Relaxed surfaces of SbTe3Fr3 (R3m)

Miller indices refer to the conventional cell with roughly a = 12.2 Å, c = 8.0 Å. A slab's termination, or an adsorbate's site, needn't be the most stable one. Unless it was free, the lattice is the bulk crystal's, which may come from another functional.

A (11-20) slab (9 Fr, 3 Sb and 9 Te atoms), relaxed in r2SCAN+rVV10:
21
Lattice="7.5413 0 0 2.8123 7.4643 0 0 0 33.909" pbc="T T F"
Fr 2.544 1.003 8.229
Te 2.57 4.553 9.408
Sb 2.743 7.024 10.707
Te 4.815 0.267 11.05
Fr 6.18 4.046 11.029
Fr 2.433 2.699 13.201
Te 3.72 6.387 13.209
Fr 7.643 6.338 14.603
Te 6.011 2.626 14.771
Fr 0.781 0.445 16.955
Te 2.434 3.945 16.955
Sb 5.203 4.153 16.955
Te 6.011 2.626 19.138
Fr 7.643 6.338 19.306
Fr 2.433 2.699 20.708
Te 3.72 6.387 20.7
Te 4.815 0.267 22.859
Fr 6.18 4.046 22.88
Sb 2.743 7.024 23.202
Te 2.57 4.553 24.502
Fr 2.544 1.003 25.68

A (12-32) slab (12 Fr, 4 Sb and 12 Te atoms), relaxed in r2SCAN+rVV10 with the first 10 atoms held:
28
Lattice="8.8363 0 0 -4.036 13.7836 0 0 0 28.2251" pbc="T T F"
Fr 5.771 4.146 12.177
Te 3.862 10.716 12.192
Sb 5.565 8.833 13.34
Fr 0.765 9.098 13.849
Te 2.488 2.284 13.999
Te 3.862 6.813 14.226
Fr 1.735 13.508 14.481
Te -0.556 5.296 15.016
Fr -2.683 12.51 15.001
Sb 1.146 3.413 16.165
Te 2.449 13.066 8.518
Fr -3.061 10.89 8.927
Te 3.474 2.323 9.523
Fr 1.273 9.675 9.554
Sb 5.126 0.424 10.639
Fr 0.39 0.681 11.071
Te -1.952 7.736 11.125
Te -0.618 12.167 11.596
Fr 1.48 5.131 11.695
Fr 5.101 3.503 16.726
Te 3.034 10.622 16.849
Te 8.231 1.448 16.951
Fr 5.98 7.985 17.158
Fr 1.701 7.125 17.694
Te -0.13 13.689 17.736
Sb 1.432 11.733 18.907
Te -0.464 9.754 19.355
Fr -3.33 12.525 19.463

A (11-20) slab (12 Fr, 4 Sb and 12 Te atoms), relaxed in r2SCAN+rVV10 with the first 10 atoms held:
28
Lattice="7.5413 0 0 2.8123 7.4643 0 0 0 40.0206" pbc="T T F"
Te 2.396 3.559 16.955
Sb 5.177 3.732 16.955
Fr 3.501 7.45 16.955
Te 5.963 2.215 19.155
Fr 7.542 5.927 19.447
Fr 2.365 2.195 20.573
Te 3.598 5.947 20.865
Sb 0 0 23.066
Fr 5.866 3.717 23.066
Te 7.573 7.291 23.066
Fr 2.486 0.615 8.236
Te 2.555 4.195 9.373
Sb 2.701 6.638 10.722
Fr 6.137 3.645 11.022
Te 7.577 7.326 11.052
Fr 2.377 2.272 13.204
Te 3.666 5.951 13.217
Fr 7.586 5.921 14.604
Te 5.962 2.2 14.769
Te 3.597 5.932 25.252
Fr 2.41 2.188 25.416
Te 6.03 2.219 26.804
Fr 7.554 6.004 26.817
Te 2.4 3.594 28.968
Fr 3.772 7.377 28.999
Sb 5.065 2.906 29.298
Te 4.92 0.463 30.648
Fr 7.663 4.348 31.785
